Relaxed surfaces of BaNiO3 (P63/mmc)

Miller indices refer to the conventional cell with roughly a = 5.6 Å, c = 4.8 Å. A slab's termination, or an adsorbate's site, needn't be the most stable one. Unless it was free, the lattice is the bulk crystal's, which may come from another functional.

A (10-10) slab with OH added as an adsorbate (Ba8HNi8O25, net moment 1 μB), relaxed in r2SCAN with the first 20 atoms held:
42
Lattice="4.7793 5.6497 0 -4.7793 5.6497 0 0 0 23.9546" pbc="T T F"
O 1.195 2.825 6.84
O 1.195 8.475 6.84
Ba -3.584 5.65 6.857
Ba 1.195 5.65 6.857
O -1.195 1.557 7.56
O -1.195 4.093 7.56
O -1.195 7.206 7.56
O -1.195 9.743 7.56
Ni -2.383 2.825 8.243
Ni -0.007 2.825 8.243
Ni -2.383 8.475 8.243
Ni -0.007 8.475 8.243
O 1.195 1.572 8.97
O 1.195 4.078 8.97
O 1.195 7.221 8.97
O 1.195 9.728 8.97
O -1.195 2.825 9.709
O -1.195 8.475 9.709
Ba -1.195 5.65 9.972
Ba 3.584 5.65 9.972
Ba 1.174 2.853 11.463
Ba 1.167 8.454 11.504
O 1.094 5.646 11.619
O -3.65 5.647 11.79
O -1.219 6.907 12.444
O -1.238 4.396 12.461
O 3.632 4.398 12.594
O 3.607 6.902 12.599
Ni 0 5.654 13.147
Ni 2.359 5.636 13.185
Ni -2.384 5.671 13.203
Ni -4.74 5.674 13.271
O 1.156 4.36 13.847
O 1.172 6.914 13.842
O -3.538 6.961 13.9
O -3.538 4.424 13.979
Ba -1.102 2.931 14.63
O -1.179 5.673 14.589
Ba -1.299 8.392 14.641
O 3.83 5.746 14.924
H 0.646 10.51 15.412
O -0.18 10.702 15.97

A (10-10) slab with OH added as an adsorbate (Ba8HNi8O25, net moment 1 μB), relaxed in r2SCAN with the first 20 atoms held:
42
Lattice="4.7793 5.6497 0 -4.7793 5.6497 0 0 0 23.9546" pbc="T T F"
O 1.195 2.825 6.84
O 1.195 8.475 6.84
Ba -3.584 5.65 6.857
Ba 1.195 5.65 6.857
O -1.195 1.557 7.56
O -1.195 4.093 7.56
O -1.195 7.206 7.56
O -1.195 9.743 7.56
Ni -2.383 2.825 8.243
Ni -0.007 2.825 8.243
Ni -2.383 8.475 8.243
Ni -0.007 8.475 8.243
O 1.195 1.572 8.97
O 1.195 4.078 8.97
O 1.195 7.221 8.97
O 1.195 9.728 8.97
O -1.195 2.825 9.709
O -1.195 8.475 9.709
Ba -1.195 5.65 9.972
Ba 3.584 5.65 9.972
Ba 1.173 2.852 11.469
Ba 1.226 8.461 11.483
O -3.526 5.698 11.79
O 1.352 5.655 11.756
O -0.962 4.292 12.386
O 3.713 4.396 12.499
O -1.089 6.884 12.471
O 3.675 6.885 12.525
Ni -4.704 5.611 13.232
Ni -2.289 5.588 13.186
Ni 0.113 5.606 13.184
Ni 2.477 5.634 13.238
O -3.525 4.348 13.916
O 1.313 4.354 13.878
O 1.289 6.891 13.912
O 1.128 1.384 14.067
Ba -1.267 2.914 14.604
O -1.087 5.586 14.58
Ba -1.086 8.399 14.618
O 3.7 5.572 14.676
H 0.242 0.625 15.542
O 0.957 1.323 15.519

A (10-10) slab with OH added as an adsorbate (Ba8HNi8O25, net moment 1 μB), relaxed in r2SCAN with the first 20 atoms held:
42
Lattice="4.7793 5.6497 0 -4.7793 5.6497 0 0 0 23.9546" pbc="T T F"
O 1.195 2.825 6.84
O 1.195 8.475 6.84
Ba -3.584 5.65 6.857
Ba 1.195 5.65 6.857
O -1.195 1.557 7.56
O -1.195 4.093 7.56
O -1.195 7.206 7.56
O -1.195 9.743 7.56
Ni -2.383 2.825 8.243
Ni -0.007 2.825 8.243
Ni -2.383 8.475 8.243
Ni -0.007 8.475 8.243
O 1.195 1.572 8.97
O 1.195 4.078 8.97
O 1.195 7.221 8.97
O 1.195 9.728 8.97
O -1.195 2.825 9.709
O -1.195 8.475 9.709
Ba -1.195 5.65 9.972
Ba 3.584 5.65 9.972
Ba 1.195 8.454 11.45
Ba 1.195 2.845 11.529
O -3.584 5.67 11.742
O 1.196 5.659 11.739
O -1.198 4.411 12.496
O 3.589 4.411 12.496
O -1.207 6.917 12.49
O 3.598 6.917 12.49
Ni -0.002 0.035 13.208
Ni -2.386 5.684 13.208
Ni 0.009 5.663 13.209
Ni 2.382 5.663 13.209
O -3.584 4.386 13.804
O 1.196 4.414 13.893
O -3.584 6.92 13.908
O 1.196 6.936 13.87
O -1.195 5.678 14.611
O 3.586 5.678 14.611
Ba -1.306 2.847 14.714
Ba -1.083 8.497 14.714
O 1.195 9.418 15.967
H -3.584 4.728 16.072

A (10-10) slab with OH added as an adsorbate (Ba8HNi8O25, net moment 1 μB), relaxed in HSE06+D4 with the first 20 atoms held:
42
Lattice="4.7793 5.6497 0 -4.7793 5.6497 0 0 0 23.9546" pbc="T T F"
O 1.195 2.825 6.84
O 1.195 8.475 6.84
Ba -3.584 5.65 6.857
Ba 1.195 5.65 6.857
O -1.195 1.557 7.56
O -1.195 4.093 7.56
O -1.195 7.206 7.56
O -1.195 9.743 7.56
Ni -2.383 2.825 8.243
Ni -0.007 2.825 8.243
Ni -2.383 8.475 8.243
Ni -0.007 8.475 8.243
O 1.195 1.572 8.97
O 1.195 4.078 8.97
O 1.195 7.221 8.97
O 1.195 9.728 8.97
O -1.195 2.825 9.709
O -1.195 8.475 9.709
Ba -1.195 5.65 9.972
Ba 3.584 5.65 9.972
Ba 1.195 8.455 11.416
Ba 1.195 2.845 11.497
O -3.584 5.664 11.718
O 1.196 5.664 11.708
O -1.193 4.431 12.457
O 3.584 4.431 12.457
O -1.213 6.907 12.454
O 3.604 6.907 12.454
Ni -0.004 0.034 13.157
Ni -2.384 5.684 13.157
Ni 0.011 5.669 13.159
Ni 2.381 5.669 13.159
O -3.584 4.376 13.751
O 1.196 4.436 13.83
O 1.196 6.928 13.809
O -3.584 6.9 13.851
O -1.193 5.683 14.547
O 3.585 5.683 14.546
Ba -1.311 2.852 14.635
Ba -1.079 8.501 14.635
H -3.584 4.793 15.939
O 1.195 9.483 15.855
